Relaxed point defects in KSmO2 (R-3m)

Each is one defect in a periodic cell, named by the atoms that it adds and removes. Nearby atoms may have rearranged, and its site needn't be the most stable one. Unless it was free, the lattice is the bulk crystal's, which may come from another functional.

N in place of one O atom (K12NO23Sm12, charge +1, atomic moments summing to 1.4 μB), relaxed in r2SCAN:
48
Lattice="-7.1161 2.0542 -6.2257 -1.779 -7.1899 -6.2257 -8.8951 1.0271 6.2257" pbc="T T T"
Sm -8.867 -2.983 -9.428
O -5.336 -5.151 -8.174
O -10.639 -2.062 -8.169
O -7.126 -2.045 -8.175
N -8.924 -5.152 -8.032
K -14.229 -4.095 -6.252
K -10.755 -4.08 -6.184
K -7.035 -4.063 -6.19
K -8.887 -1.046 -6.247
O -7.102 -6.162 -4.303
O -3.516 -6.186 -4.263
O -16.024 -3.09 -4.3
O -12.463 -3.091 -4.295
O -8.885 -3.074 -4.304
O -5.324 -3.076 -4.281
O -10.702 -0.019 -4.325
O -7.113 0.043 -4.264
Sm -8.999 0.963 -3.198
Sm -5.239 0.999 -3.202
Sm -12.418 -5.136 -3.101
Sm -8.874 -5.125 -3.132
Sm -5.329 -5.146 -3.106
Sm -14.231 -2.055 -3.116
Sm -10.688 -2.082 -3.11
Sm -3.565 -2.059 -3.089
Sm -7.117 -2.046 -3.106
Sm -12.482 1.025 -3.109
O -8.913 -1.029 -1.952
O -10.68 2.036 -1.951
O -10.669 -4.115 -1.935
O -7.099 -4.101 -1.939
O -12.46 -1.034 -1.937
O -5.326 -0.994 -1.942
O -1.78 -1.029 -1.939
O -14.232 2.059 -1.935
K -12.46 -3.077 -0.017
K -8.881 -3.088 -0.026
K -5.335 -3.082 -0.001
K -7.132 -0.087 0.042
K -14.23 -0.011 -0.017
K -10.665 0.002 -0.013
K -3.568 0.014 -0.021
O -10.675 -2.055 1.911
O -7.127 -2.06 1.93
O -12.457 1.027 1.912
O -8.884 1.033 1.924
Sm -8.877 -0.996 3.124
K -8.894 1.025 6.224

N in place of one O atom (K12NO23Sm12, charge +3), loosely relaxed in r2SCAN:
48
Lattice="-7.1161 2.0542 -6.2257 -1.779 -7.1899 -6.2257 -8.8951 1.0271 6.2257" pbc="T T T"
Sm -8.886 -2.964 -9.449
O -5.416 -5.18 -8.163
O -7.181 -2.09 -8.171
O -10.653 -2.035 -8.214
N -10.228 -4.981 -8.023
O -11.5 -5.092 -7.876
K -8.87 -1.113 -6.328
K -14.222 -4.077 -6.204
K -7.108 -4.092 -6.174
K -10.709 -3.677 -5.876
O -10.792 -0.108 -4.389
O -7.02 -0.084 -4.401
O -3.527 -6.217 -4.301
O -5.321 -3.153 -4.288
O -16.059 -3.124 -4.251
O -7.035 -6.213 -4.232
O -12.513 -3.08 -4.18
O -8.847 -3.085 -4.204
Sm -8.9 0.777 -3.636
Sm -12.603 0.907 -3.269
Sm -5.189 0.925 -3.285
Sm -5.3 -5.059 -3.183
Sm -8.848 -5.16 -3.091
Sm -12.4 -5.136 -3.063
Sm -14.277 -2.106 -3.064
Sm -7.102 -2.09 -3.075
Sm -3.537 -2.048 -3.088
Sm -10.703 -2.073 -3.005
O -5.325 -0.98 -1.968
O -8.873 -0.925 -2.038
O -7.036 -4.161 -1.926
O -10.646 -4.128 -1.903
O -1.783 -1.051 -1.927
O -12.464 -0.993 -1.925
O -14.18 1.995 -1.947
K -10.604 -6.154 -0.053
K -3.617 0.017 -0.057
K -12.464 -3.1 -0.028
K -8.86 -3.092 -0.009
K -5.369 -3.074 -0.038
K -14.207 -0.066 -0.046
K -10.625 -0.015 0.024
K -7.202 0.03 -0.025
O -10.672 -2.074 1.907
O -7.157 -2.063 1.896
O -12.418 1.024 1.886
O -8.879 1.037 1.962
Sm -8.9 -1 3.149

N in place of one O atom (K12NO23Sm12, atomic moments summing to 0.7 μB), loosely relaxed in r2SCAN:
48
Lattice="-7.1161 2.0542 -6.2257 -1.779 -7.1899 -6.2257 -8.8951 1.0271 6.2257" pbc="T T T"
Sm -8.873 -3.049 -9.409
O -5.318 -5.137 -8.166
O -10.647 -2.067 -8.178
O -7.103 -2.041 -8.184
N -8.85 -5.157 -8.115
K -8.884 -1.052 -6.255
K -14.232 -4.111 -6.237
K -10.666 -4.118 -6.22
K -7.048 -4.077 -6.203
K -12.447 -1.045 -6.241
O -7.101 -6.17 -4.3
O -3.559 -6.16 -4.325
O -15.992 -3.076 -4.323
O -12.449 -3.096 -4.316
O -8.886 -3.085 -4.304
O -5.314 -3.083 -4.294
O -10.697 -0.027 -4.336
O -7.114 -0.011 -4.313
Sm -8.917 1.001 -3.187
Sm -12.445 -5.135 -3.115
Sm -8.878 -5.141 -3.133
Sm -5.327 -5.146 -3.125
Sm -14.225 -2.061 -3.121
Sm -10.678 -2.066 -3.129
Sm -7.105 -2.055 -3.122
Sm -3.55 -2.055 -3.119
Sm -12.45 1.021 -3.124
Sm -5.32 1.023 -3.119
O -8.904 -1.043 -1.963
O -10.652 2.041 -1.951
O -10.669 -4.12 -1.945
O -7.108 -4.115 -1.941
O -12.447 -1.028 -1.939
O -5.325 -1.04 -1.939
O -1.771 -1.031 -1.941
O -14.224 2.049 -1.944
K -12.445 -3.074 -0.019
K -8.885 -3.084 -0.023
K -7.115 -0.063 0.018
K -14.226 0.001 -0.003
K -10.656 0.011 -0.028
K -3.566 0.001 -0.02
K -15.998 3.071 -0.013
O -7.106 -2.065 1.923
O -10.664 -2.024 1.887
O -12.483 1.043 1.93
O -8.89 1.032 1.917
Sm -8.885 -1.021 3.099

N in place of one O atom (K12NO23Sm12, charge +2, atomic moments summing to 0.7 μB), loosely relaxed in r2SCAN:
48
Lattice="-7.1161 2.0542 -6.2257 -1.779 -7.1899 -6.2257 -8.8951 1.0271 6.2257" pbc="T T T"
Sm -8.964 -3.02 -9.438
O -5.413 -5.146 -8.159
O -7.22 -2.07 -8.186
O -10.732 -2.044 -8.214
N -9.057 -5.196 -8.124
K -8.92 -1.075 -6.302
K -14.368 -4.062 -6.165
K -7.168 -4.085 -6.216
K -5.349 -1.058 -6.246
K -10.731 -3.705 -5.984
O -7.096 -0.077 -4.405
O -3.648 -6.195 -4.317
O -16.078 -3.092 -4.281
O -5.365 -3.116 -4.334
O -10.782 -0.021 -4.329
O -7.098 -6.213 -4.219
O -12.558 -3.074 -4.246
O -8.912 -3.094 -4.244
Sm -8.87 0.874 -3.479
Sm -5.35 -5.002 -3.251
Sm -12.668 0.913 -3.271
Sm -5.327 0.985 -3.164
Sm -8.925 -5.153 -3.101
Sm -12.48 -5.125 -3.097
Sm -14.322 -2.097 -3.07
Sm -10.737 -2.061 -3.058
Sm -7.162 -2.079 -3.097
Sm -3.59 -2.014 -3.122
O -8.932 -1.034 -2.038
O -5.379 -1.015 -1.962
O -7.092 -4.154 -1.937
O -10.706 -4.113 -1.918
O -12.497 -0.979 -1.935
O -1.841 -1.041 -1.924
O -14.232 2.007 -1.941
O -8.533 1.77 -1.42
K -10.69 -6.147 -0.056
K -12.481 -3.064 -0.039
K -8.921 -3.079 -0.019
K -5.4 -3.071 -0.048
K -10.579 0.026 -0.003
K -7.211 -0.024 0.011
K -3.654 0.024 -0.037
O -7.198 -2.069 1.894
O -10.714 -2.044 1.903
O -12.49 1.044 1.906
O -8.935 1.031 1.979
Sm -8.974 -1.007 3.151

N in place of one O atom (K23NO45Sm23, charge -1), relaxed in r2SCAN:
92
Lattice="-10.6742 2.0542 -6.2257 0 -2.0542 -12.4515 -8.8951 -9.2441 0" pbc="T T T"
O -17.764 -8.201 -16.779
O -12.452 -5.146 -16.761
O -10.673 -2.084 -16.782
Sm -16.019 -7.192 -15.569
Sm -12.456 -7.189 -15.565
Sm -14.231 -4.095 -15.581
Sm -10.673 -4.096 -15.573
Sm -8.939 -0.999 -15.536
O -15.978 -9.236 -14.385
O -12.447 -9.244 -14.383
O -14.226 -6.162 -14.388
O -10.669 -6.169 -14.391
O -12.46 -3.114 -14.389
O -8.882 -3.114 -14.392
O -5.339 -3.084 -14.383
N -10.672 0.001 -14.394
K -14.227 -8.219 -12.46
K -16 -5.129 -12.463
K -12.449 -5.134 -12.459
K -8.895 -5.122 -12.465
K -5.359 -5.138 -12.461
K -7.132 -2.043 -12.461
K -17.771 -8.208 -12.446
K -10.663 -8.21 -12.446
K -7.126 -8.216 -12.449
K -10.671 -2.066 -12.445
K -3.562 -2.061 -12.45
K -0.002 -2.052 -12.438
O -10.701 -10.253 -10.555
O -8.898 -7.133 -10.551
O -3.604 -4.133 -10.555
O -16.003 -7.184 -10.515
O -12.46 -7.18 -10.53
O -5.34 -7.192 -10.537
O -14.227 -4.106 -10.526
O -10.679 -4.1 -10.516
O -7.129 -4.096 -10.531
O -12.456 -1.028 -10.507
O -8.891 -1.024 -10.507
O -5.346 -1.016 -10.532
Sm -10.664 -6.171 -9.35
Sm -7.123 -6.171 -9.356
Sm -5.324 -3.083 -9.358
Sm -8.894 -9.296 -9.308
Sm -12.441 -9.247 -9.343
Sm -17.786 -6.164 -9.337
Sm -14.226 -6.162 -9.337
Sm -12.45 -3.081 -9.335
Sm -8.893 -3.08 -9.337
Sm -1.732 -3.053 -9.311
Sm -10.672 0.002 -9.342
Sm -7.111 -0.001 -9.334
O -14.234 -8.21 -8.155
O -10.696 -8.191 -8.156
O -7.092 -8.189 -8.158
O -16.009 -5.131 -8.158
O -12.456 -5.128 -8.152
O -8.894 -5.132 -8.152
O -5.335 -5.129 -8.163
O -14.237 -2.055 -8.154
O -7.118 -2.053 -8.157
O -10.677 -2.05 -8.15
O -3.588 -2.044 -8.164
O -8.896 1.031 -8.152
K -16.013 -7.196 -6.218
K -12.45 -7.19 -6.231
K -8.89 -7.206 -6.236
K -14.24 -4.106 -6.229
K -10.674 -4.113 -6.228
K -7.106 -4.109 -6.238
K -3.536 -4.099 -6.239
K -12.464 -1.02 -6.219
K -8.889 -1.022 -6.222
K -5.322 -1.032 -6.237
K -1.787 -1.019 -6.219
O -8.89 -9.238 -4.282
O -14.223 -6.161 -4.307
O -10.67 -6.168 -4.301
O -7.111 -6.168 -4.305
O -8.892 -3.093 -4.313
O -5.322 -3.09 -4.305
O -7.066 -0.028 -4.329
O -3.548 -0.002 -4.29
Sm -10.674 -8.217 -3.107
Sm -8.892 -5.134 -3.119
Sm -5.336 -5.134 -3.12
Sm -3.558 -2.053 -3.111
Sm -7.12 -2.041 -3.133
Sm -5.349 1.025 -3.125
O -8.891 -7.188 -1.929
O -7.112 -4.114 -1.944
O -1.777 -1.027 -1.925

One O vacancy (K12O23Sm12), loosely relaxed in r2SCAN:
47
Lattice="-7.1161 2.0542 -6.2257 -1.779 -7.1899 -6.2257 -8.8951 1.0271 6.2257" pbc="T T T"
Sm -8.891 -3.047 -9.374
O -5.321 -5.145 -8.175
O -10.672 -2.033 -8.174
O -7.116 -2.031 -8.175
K -8.901 -1.063 -6.253
K -14.23 -4.1 -6.24
K -10.724 -4.077 -6.198
K -7.063 -4.077 -6.191
O -7.105 -6.165 -4.278
O -3.546 -6.166 -4.292
O -16.024 -3.086 -4.293
O -12.465 -3.081 -4.291
O -8.894 -3.071 -4.276
O -5.331 -3.078 -4.291
O -10.682 -0.002 -4.303
O -7.116 0.013 -4.293
Sm -8.931 1.008 -3.155
Sm -5.302 1.014 -3.157
Sm -12.439 -5.137 -3.106
Sm -8.88 -5.13 -3.122
Sm -5.329 -5.14 -3.098
Sm -14.239 -2.057 -3.105
Sm -10.683 -2.061 -3.107
Sm -7.114 -2.045 -3.1
Sm -3.554 -2.049 -3.118
Sm -12.467 1.027 -3.109
O -5.319 -1.032 -1.95
O -10.672 -4.108 -1.927
O -7.105 -4.101 -1.918
O -12.463 -1.03 -1.921
O -8.916 -1.032 -1.947
O -1.779 -1.026 -1.927
O -10.691 2.04 -1.946
O -14.234 2.055 -1.925
K -12.46 -3.076 -0.015
K -8.886 -3.08 -0.015
K -5.327 -3.074 0
K -7.114 -0.057 0.031
K -14.231 -0.007 -0.011
K -10.644 0.017 -0.013
K -3.594 0.018 -0.028
K -0.007 -0.002 -0.001
O -10.673 -2.059 1.922
O -7.123 -2.063 1.933
O -12.454 1.031 1.918
O -8.882 1.038 1.944
Sm -8.891 -1.012 3.117

One O vacancy (K12O23Sm12, charge +1, atomic moments summing to 0.4 μB), loosely relaxed in r2SCAN:
47
Lattice="-7.1161 2.0542 -6.2257 -1.779 -7.1899 -6.2257 -8.8951 1.0271 6.2257" pbc="T T T"
Sm -8.877 -2.981 -9.439
O -5.342 -5.149 -8.177
O -10.643 -2.052 -8.179
O -7.129 -2.052 -8.179
K -14.221 -4.095 -6.255
K -8.882 -1.055 -6.255
K -10.725 -4.076 -6.196
K -7.048 -4.071 -6.187
O -7.106 -6.161 -4.295
O -3.522 -6.172 -4.271
O -16.032 -3.096 -4.283
O -12.45 -3.084 -4.298
O -8.887 -3.074 -4.297
O -5.324 -3.078 -4.294
O -10.663 0.003 -4.315
O -7.108 0.033 -4.27
Sm -8.979 0.979 -3.209
Sm -5.238 0.986 -3.213
Sm -12.424 -5.135 -3.105
Sm -8.875 -5.123 -3.127
Sm -5.327 -5.139 -3.111
Sm -14.234 -2.057 -3.119
Sm -10.678 -2.076 -3.104
Sm -3.563 -2.055 -3.107
Sm -7.109 -2.049 -3.114
Sm -12.472 1.031 -3.104
O -8.896 -1.007 -1.953
O -10.673 -4.109 -1.935
O -7.101 -4.102 -1.932
O -12.46 -1.033 -1.942
O -5.321 -1.005 -1.949
O -1.777 -1.028 -1.944
O -10.658 2.039 -1.95
O -14.229 2.055 -1.937
K -12.464 -3.075 -0.023
K -8.877 -3.081 -0.028
K -5.319 -3.075 -0.003
K -7.111 -0.062 0.035
K -14.23 -0.015 -0.023
K -10.661 0.003 -0.02
K -3.572 0.023 -0.026
K -16.009 3.08 0
O -10.674 -2.061 1.908
O -7.114 -2.054 1.927
O -12.458 1.03 1.904
O -8.885 1.035 1.925
Sm -8.878 -1.001 3.116

One O vacancy (K23O45Sm23, charge +2), loosely relaxed in r2SCAN:
91
Lattice="-10.6742 2.0542 -6.2257 0 -2.0542 -12.4515 -8.8951 -9.2441 0" pbc="T T T"
O -17.85 -8.251 -16.68
O -12.458 -5.115 -16.71
O -10.676 -1.989 -16.682
Sm -8.735 -1.126 -15.704
Sm -12.45 -7.19 -15.56
Sm -16.027 -7.21 -15.536
Sm -14.254 -4.162 -15.528
Sm -10.67 -4.1 -15.534
O -16.063 -9.278 -14.378
O -12.454 -9.244 -14.371
O -14.256 -6.171 -14.365
O -10.684 -6.141 -14.371
O -5.335 -3.074 -14.379
O -12.462 -3.024 -14.377
O -8.897 -3.018 -14.372
K -10.708 -8.195 -12.481
K -7.075 -8.204 -12.481
K -3.576 -2.035 -12.474
K -17.693 -8.152 -12.365
K -14.222 -8.221 -12.43
K -12.472 -5.152 -12.432
K -16.021 -5.114 -12.425
K -8.881 -5.139 -12.44
K -5.33 -5.141 -12.435
K -10.682 -2.168 -12.364
K -7.104 -2.058 -12.438
O -8.893 -7.176 -10.562
O -3.568 -4.117 -10.552
O -10.618 -10.306 -10.456
O -16.007 -7.19 -10.514
O -12.435 -7.203 -10.496
O -5.348 -7.203 -10.48
O -14.23 -4.112 -10.509
O -10.678 -4.113 -10.513
O -7.108 -4.109 -10.493
O -12.447 -1.018 -10.536
O -8.896 -1.018 -10.535
O -5.312 -1.031 -10.491
Sm -8.901 -9.056 -9.484
Sm -1.938 -3.175 -9.477
Sm -12.443 -9.239 -9.311
Sm -17.79 -6.155 -9.322
Sm -14.235 -6.163 -9.335
Sm -10.712 -6.113 -9.309
Sm -7.097 -6.118 -9.301
Sm -12.469 -3.067 -9.329
Sm -8.909 -3.067 -9.329
Sm -5.385 -3.059 -9.306
Sm -10.672 0.008 -9.337
Sm -7.116 0.011 -9.323
O -10.62 -8.24 -8.152
O -7.173 -8.245 -8.156
O -8.899 -5.127 -8.158
O -10.676 -2.05 -8.156
O -3.506 -2.082 -8.152
O -14.215 -8.227 -8.146
O -16.005 -5.14 -8.15
O -12.45 -5.127 -8.145
O -5.342 -5.131 -8.149
O -7.119 -2.053 -8.147
O -14.228 -2.049 -8.148
O -8.889 1.026 -8.147
K -15.98 -7.163 -6.257
K -12.441 -1.065 -6.252
K -8.908 -1.061 -6.254
K -19.567 -7.19 -6.229
K -12.457 -7.163 -6.21
K -8.899 -7.172 -6.212
K -14.229 -4.101 -6.213
K -10.671 -4.102 -6.202
K -7.129 -4.106 -6.197
K -3.573 -4.112 -6.213
K -5.348 -1.033 -6.207
K -1.88 -0.962 -6.138
O -8.893 -9.245 -4.308
O -14.253 -6.165 -4.267
O -10.68 -6.156 -4.273
O -7.119 -6.158 -4.275
O -8.899 -3.056 -4.262
O -5.345 -3.077 -4.274
O -7.108 -0.005 -4.336
O -3.558 0.011 -4.284
Sm -14.175 -8.214 -3.09
Sm -10.652 -8.214 -3.098
Sm -8.897 -5.136 -3.102
Sm -5.329 -5.148 -3.108
Sm -7.089 -2.105 -3.076
Sm -3.551 -2.058 -3.094
O -8.894 -7.184 -1.915
O -7.111 -4.104 -1.915
O -1.777 -1.026 -1.92

One O vacancy (K12O23Sm12, charge +2), relaxed in HSE06:
47
Lattice="-7.1161 2.0542 -6.2257 -1.779 -7.1899 -6.2257 -8.8951 1.0271 6.2257" pbc="T T T"
O -10.612 -4.14 -10.419
Sm -8.887 -2.887 -9.498
O -5.38 -5.163 -8.191
O -10.621 -2.069 -8.187
O -7.163 -2.072 -8.191
K -14.224 -4.085 -6.26
K -8.879 -1.053 -6.257
K -12.447 -1.022 -6.213
K -7.119 2.053 -6.208
K -10.774 -4.053 -6.144
K -7.014 -4.05 -6.136
O -7.105 -6.161 -4.273
O -12.461 -3.091 -4.261
O -8.888 -3.072 -4.273
O -10.698 -0.013 -4.319
O -16.069 -3.113 -4.212
O -5.328 -3.074 -4.249
O -7.115 0.07 -4.192
Sm -9.076 0.925 -3.27
Sm -5.167 0.94 -3.272
Sm -12.401 -5.137 -3.09
Sm -8.864 -5.117 -3.117
Sm -5.325 -5.147 -3.091
Sm -14.246 -2.06 -3.107
Sm -10.701 -2.096 -3.089
Sm -3.573 -2.063 -3.075
Sm -7.121 -2.038 -3.091
Sm -12.503 1.025 -3.087
O -12.472 -1.038 -1.962
O -8.905 -0.98 -1.964
O -5.324 -0.972 -1.962
O -1.783 -1.027 -1.967
O -10.639 2.025 -1.963
O -10.673 -4.107 -1.947
O -7.095 -4.097 -1.946
O -14.231 2.055 -1.947
K -12.475 -3.073 -0.028
K -8.871 -3.085 -0.035
K -14.236 -0.022 -0.027
K -10.675 0.001 -0.008
K -3.574 0.028 -0.031
K -7.118 -0.112 0.081
O -10.678 -2.037 1.908
O -12.443 1.018 1.908
O -8.876 1.041 1.949
O -7.131 -2.051 1.965
Sm -8.872 -0.979 3.138

One O vacancy (K12O23Sm12, charge +1, atomic moments summing to 0.4 μB), relaxed in HSE06:
47
Lattice="-7.1161 2.0542 -6.2257 -1.779 -7.1899 -6.2257 -8.8951 1.0271 6.2257" pbc="T T T"
Sm -8.885 -2.958 -9.435
O -5.338 -5.153 -8.204
O -10.647 -2.048 -8.197
O -7.13 -2.049 -8.204
K -14.221 -4.091 -6.256
K -8.881 -1.053 -6.258
K -10.726 -4.076 -6.191
K -7.053 -4.075 -6.189
O -7.098 -6.163 -4.275
O -12.454 -3.085 -4.278
O -8.885 -3.069 -4.273
O -5.327 -3.076 -4.27
O -10.673 0 -4.3
O -3.514 -6.182 -4.238
O -16.044 -3.1 -4.245
O -7.109 0.044 -4.238
Sm -9.005 0.96 -3.213
Sm -5.224 0.973 -3.211
Sm -12.411 -5.133 -3.109
Sm -8.867 -5.123 -3.135
Sm -5.324 -5.142 -3.106
Sm -14.231 -2.056 -3.117
Sm -10.685 -2.081 -3.108
Sm -3.561 -2.057 -3.105
Sm -7.113 -2.043 -3.105
Sm -12.482 1.03 -3.108
O -10.666 -4.108 -1.959
O -7.097 -4.1 -1.957
O -12.458 -1.031 -1.964
O -8.908 -1.011 -1.972
O -5.316 -1.008 -1.972
O -1.774 -1.026 -1.972
O -10.664 2.033 -1.973
O -14.226 2.057 -1.958
K -12.462 -3.077 -0.026
K -8.872 -3.084 -0.031
K -5.324 -3.075 -0.003
K -7.109 -0.064 0.034
K -14.232 -0.012 -0.027
K -10.66 0.007 -0.014
K -3.571 0.021 -0.033
O -10.67 -2.059 1.926
O -7.118 -2.056 1.947
O -12.455 1.031 1.927
O -8.877 1.035 1.947
Sm -8.871 -0.994 3.115
K -8.893 1.026 6.221

One O vacancy (K12O23Sm12), relaxed in HSE06:
47
Lattice="-7.1161 2.0542 -6.2257 -1.779 -7.1899 -6.2257 -8.8951 1.0271 6.2257" pbc="T T T"
Sm -8.888 -3.009 -9.383
O -5.313 -5.148 -8.198
O -10.67 -2.029 -8.197
O -7.115 -2.024 -8.199
K -14.23 -4.1 -6.239
K -10.711 -4.085 -6.199
K -7.076 -4.085 -6.196
K -8.896 -1.062 -6.245
K -7.125 2.05 -6.223
O -7.104 -6.165 -4.25
O -3.534 -6.172 -4.252
O -16.032 -3.092 -4.255
O -12.466 -3.083 -4.274
O -8.893 -3.067 -4.252
O -5.335 -3.078 -4.273
O -10.7 -0.013 -4.285
O -7.114 0.025 -4.253
Sm -8.964 0.987 -3.166
Sm -5.275 0.999 -3.156
Sm -12.43 -5.135 -3.109
Sm -8.883 -5.126 -3.131
Sm -5.328 -5.138 -3.101
Sm -14.236 -2.056 -3.105
Sm -10.685 -2.074 -3.107
Sm -3.557 -2.051 -3.125
Sm -7.115 -2.045 -3.101
Sm -12.477 1.028 -3.107
O -8.922 -1.038 -1.971
O -5.316 -1.036 -1.972
O -1.781 -1.027 -1.951
O -10.696 2.038 -1.971
O -10.672 -4.112 -1.944
O -7.105 -4.102 -1.942
O -12.461 -1.032 -1.943
O -14.235 2.061 -1.944
K -12.457 -3.078 -0.008
K -8.888 -3.083 -0.014
K -5.331 -3.077 -0.003
K -14.233 -0.004 -0.011
K -10.641 0.022 -0.014
K -7.114 -0.041 0.026
K -3.592 0.019 -0.019
O -10.669 -2.041 1.936
O -12.444 1.029 1.936
O -7.124 -2.062 1.951
O -8.882 1.037 1.968
Sm -8.884 -1.005 3.116
